Relaxed surfaces of Ta2Ag3Au3Te8 (R3m)

Miller indices refer to the conventional cell with roughly a = 8.9 Å, c = 21.8 Å. A slab's termination, or an adsorbate's site, needn't be the most stable one. Unless it was free, the lattice is the bulk crystal's, which may come from another functional.

A (01-12) slab (12 Ag, 12 Au, 8 Ta and 32 Te atoms), relaxed in r2SCAN+rVV10 with the first 20 atoms held:
64
Lattice="8.8871 0 0 0 17.7206 0 0 0 27.4492" pbc="T T F"
Te 2.197 0 12.093
Te 6.685 0 12.145
Te 2.197 8.86 12.093
Te 6.685 8.86 12.145
Te 2.331 4.43 12.169
Te 6.786 4.43 12.195
Te 2.331 13.29 12.169
Te 6.786 13.29 12.195
Ag 0.017 0 13.725
Au 4.554 4.43 13.725
Ag 0.017 8.86 13.725
Au 4.554 13.29 13.725
Te 0.11 2.202 15.325
Te 4.491 2.2 15.261
Te 0.11 6.658 15.325
Te 4.491 6.66 15.261
Te 0.11 11.062 15.325
Te 4.491 11.06 15.261
Te 0.11 15.518 15.325
Te 4.491 15.521 15.261
Ag 4.609 4.468 7.707
Au 8.865 17.694 7.844
Te 0.001 6.801 8.858
Te 0.008 10.918 8.901
Te 4.536 11.266 8.939
Te 4.544 15.328 8.904
Te 4.539 2.173 9.043
Te 0.012 2.335 8.979
Te 4.531 6.698 9.128
Te 0.014 15.39 9.069
Ag 2.252 2.243 10.544
Ag 2.153 6.608 10.523
Ag 2.259 11.099 10.474
Au 6.73 11.091 10.539
Ag 2.354 15.489 10.519
Ta 8.876 0 10.587
Au 6.751 2.234 10.634
Ta 4.559 4.431 10.648
Au 6.83 6.62 10.609
Ta 8.876 8.868 10.553
Ta 4.56 13.287 10.621
Au 6.651 15.492 10.601
Ta 4.441 4.452 16.788
Ta 4.441 13.265 16.83
Ta 0.159 17.701 16.849
Au 2.329 2.185 16.895
Ag 6.722 2.192 16.859
Au 2.344 6.778 16.89
Ag 6.71 6.812 16.86
Ta 0.162 8.882 16.898
Au 2.323 11.064 16.911
Ag 6.726 11.053 16.888
Au 2.31 15.404 16.898
Ag 6.736 15.378 16.865
Te 2.168 4.469 18.357
Te 6.681 4.484 18.359
Te 2.502 17.672 18.409
Te 6.744 17.666 18.423
Te 2.254 8.898 18.545
Te 6.442 13.243 18.537
Te 2.383 13.252 18.517
Te 7.029 8.902 18.588
Au 0.186 0.072 19.604
Ag 4.424 4.335 19.738

A (11-20) slab (9 Ag, 9 Au, 6 Ta and 24 Te atoms), relaxed in r2SCAN+rVV10:
48
Lattice="8.8871 0 0 0.0535 12.5492 0 0 0 28.2295" pbc="T T F"
Te 8.93 10.976 7.443
Te 0.359 4.917 7.488
Ag 6.854 6.053 7.771
Au 6.776 12.379 7.917
Te 2.119 1.319 9.406
Ag 0.049 3.135 9.573
Te 2.253 7.849 9.611
Ta 0.079 6.342 9.738
Te 6.661 7.875 9.718
Au 0.048 9.43 9.67
Ta 8.846 12.501 9.709
Te 6.556 1.69 9.756
Ag 2.187 0.063 11.841
Au 6.701 0.054 11.922
Te 0.059 4.677 11.873
Te 4.376 4.7 11.893
Ag 6.667 6.184 11.881
Au 2.213 6.363 11.866
Te 8.911 10.959 11.936
Te 4.506 11.058 11.922
Ta 4.468 0.073 14.115
Te 2.228 1.587 14.115
Te 6.7 1.643 14.115
Au 4.445 3.148 14.115
Ta 4.368 6.249 14.115
Te 6.596 7.764 14.115
Te 2.191 7.868 14.115
Ag 4.433 9.432 14.115
Au 6.701 0.054 16.307
Te 4.376 4.7 16.336
Ag 6.667 6.184 16.349
Te 8.911 10.959 16.293
Te 4.506 11.058 16.307
Ag 2.187 0.063 16.388
Te 0.059 4.677 16.356
Au 2.213 6.363 16.363
Te 6.556 1.69 18.474
Ta 0.079 6.342 18.491
Te 6.661 7.875 18.512
Ta 8.846 12.501 18.521
Te 2.253 7.849 18.619
Au 0.048 9.43 18.559
Ag 0.049 3.135 18.656
Te 2.119 1.319 18.823
Au 6.776 12.379 20.312
Ag 6.854 6.053 20.459
Te 0.359 4.917 20.742
Te 8.93 10.976 20.786

A (01-12) slab (6 Ag, 6 Au, 4 Ta and 16 Te atoms), relaxed in r2SCAN+rVV10 with the first 16 atoms held:
32
Lattice="8.8603 0 0 0 8.8871 0 0 0 25.92" pbc="T T F"
Ag 2.242 2.253 10.549
Ag 6.618 2.253 10.549
Ta 0 8.881 10.542
Ta 4.43 4.556 10.626
Au 2.235 6.743 10.615
Au 6.626 6.743 10.615
Te 0 2.197 12.093
Te 0 6.685 12.145
Te 4.43 2.331 12.169
Te 4.43 6.786 12.195
Ag 0 0.017 13.725
Au 4.43 4.554 13.725
Te 2.202 0.11 15.325
Te 6.658 0.11 15.325
Te 2.2 4.491 15.261
Te 6.66 4.491 15.261
Ag 4.43 4.576 7.655
Au 0 0.012 7.763
Te 2.325 0.018 8.955
Te 6.535 0.018 8.955
Te 2.167 4.527 9.024
Te 6.693 4.527 9.024
Ta 4.43 4.454 16.815
Ta 0 0.153 16.881
Au 2.205 2.323 16.947
Au 6.655 2.323 16.947
Ag 2.197 6.727 16.914
Ag 6.663 6.727 16.914
Te 0 2.231 18.52
Te 4.43 2.413 18.494
Te 4.43 6.45 18.505
Te 0 7.022 18.553

A (0001) slab (6 Ag, 6 Au, 4 Ta and 16 Te atoms), relaxed in r2SCAN+rVV10 with the first 16 atoms held:
32
Lattice="8.8603 0 0 -4.4301 7.6732 0 0 0 27.6519" pbc="T T F"
Ag 2.242 1.294 11.007
Ag 6.618 1.294 11.007
Ag 4.43 5.084 11.007
Te 0 0 11.851
Te 4.43 0.015 12.004
Te 2.228 3.829 12.004
Te 6.632 3.829 12.004
Ta 4.43 2.558 12.935
Au 4.43 0.023 14.717
Au 2.235 3.825 14.717
Au 6.626 3.825 14.717
Te 0 2.54 15.55
Te -2.23 6.403 15.55
Te 2.23 6.403 15.55
Te 4.43 2.558 15.662
Ta 0 5.115 16.423
Te 0 5.115 6.776
Au 0 2.743 7.872
Au -2.054 6.301 7.872
Au 2.054 6.301 7.872
Te 2.217 1.28 8.274
Te 6.644 1.28 8.274
Te 4.43 5.114 8.274
Ta 0 0 9.156
Ag 0 2.492 18.285
Ag -2.272 6.427 18.285
Ag 2.272 6.427 18.285
Te 0 5.115 19.09
Te 2.208 1.275 19.506
Te 6.652 1.275 19.506
Te 4.43 5.123 19.506
Ta 0 0 19.982

A (0001) slab (6 Ag, 6 Au, 4 Ta and 16 Te atoms), relaxed in r2SCAN+rVV10 with the first 16 atoms held:
32
Lattice="8.8603 0 0 -4.4301 7.6732 0 0 0 27.6519" pbc="T T F"
Ag 2.242 1.294 11.007
Ag 6.618 1.294 11.007
Ag 4.43 5.084 11.007
Te 0 0 11.851
Te 4.43 0.015 12.004
Te 2.228 3.829 12.004
Te 6.632 3.829 12.004
Ta 4.43 2.558 12.935
Au 4.43 0.023 14.717
Au 2.235 3.825 14.717
Au 6.626 3.825 14.717
Te 0 2.54 15.55
Te -2.23 6.403 15.55
Te 2.23 6.403 15.55
Te 4.43 2.558 15.662
Ta 0 5.115 16.423
Te 0 5.115 6.87
Au 0 2.7 7.873
Au -2.092 6.323 7.873
Au 2.092 6.323 7.873
Te 2.235 1.29 8.271
Te 6.626 1.29 8.271
Te 4.43 5.093 8.271
Ta 0 0 9.155
Ag 0 2.497 18.287
Ag -2.268 6.425 18.287
Ag 2.268 6.425 18.287
Te 0 5.115 19.093
Te 2.212 1.277 19.5
Te 6.649 1.277 19.5
Te 4.43 5.119 19.5
Ta 0 0 19.962

A (10-14) slab (9 Ag, 9 Au, 6 Ta and 24 Te atoms), relaxed in r2SCAN+rVV10 with the first 24 atoms held:
48
Lattice="8.8603 0 0 0 12.5493 0 0 0 28.3316" pbc="T T F"
Au 2.235 0.097 11.93
Au 6.626 0.097 11.93
Te 4.43 1.678 11.894
Te 0 7.926 11.905
Te 0 1.627 11.995
Ag 2.188 6.306 11.976
Ag 6.672 6.306 11.976
Te 4.43 7.85 12.038
Ta 4.43 0.098 14.117
Au 4.43 3.198 14.132
Te 2.228 11.072 14.14
Te 6.632 11.072 14.14
Te 2.2 4.734 14.201
Te 6.66 4.734 14.201
Ta 4.43 6.289 14.235
Ag 4.43 9.472 14.225
Te 4.43 1.632 16.348
Te 0 7.934 16.337
Ag 2.242 0.012 16.42
Ag 6.618 0.012 16.42
Au 2.196 6.353 16.373
Au 6.665 6.353 16.373
Te 4.43 7.883 16.438
Te 0 1.556 16.482
Te 8.651 7.896 7.459
Te 8.62 1.424 7.589
Ag 2.155 0.309 7.934
Au 1.979 6.519 7.851
Te 6.666 4.94 9.57
Ag 8.8 3.192 9.704
Te 2.269 4.713 9.736
Ta 8.851 6.371 9.72
Au 8.776 9.476 9.652
Te 6.613 11.114 9.669
Te 2.252 10.945 9.802
Ta 8.835 12.536 9.834
Ta 8.847 6.341 18.535
Te 2.233 4.73 18.576
Au 8.81 9.443 18.614
Te 2.3 10.869 18.58
Ta 8.839 12.491 18.615
Ag 8.794 3.161 18.737
Te 6.654 4.9 18.706
Te 6.63 11.069 18.736
Ag 2.182 6.662 20.425
Au 1.956 0.086 20.492
Te 8.657 7.796 20.785
Te 8.608 1.438 20.878
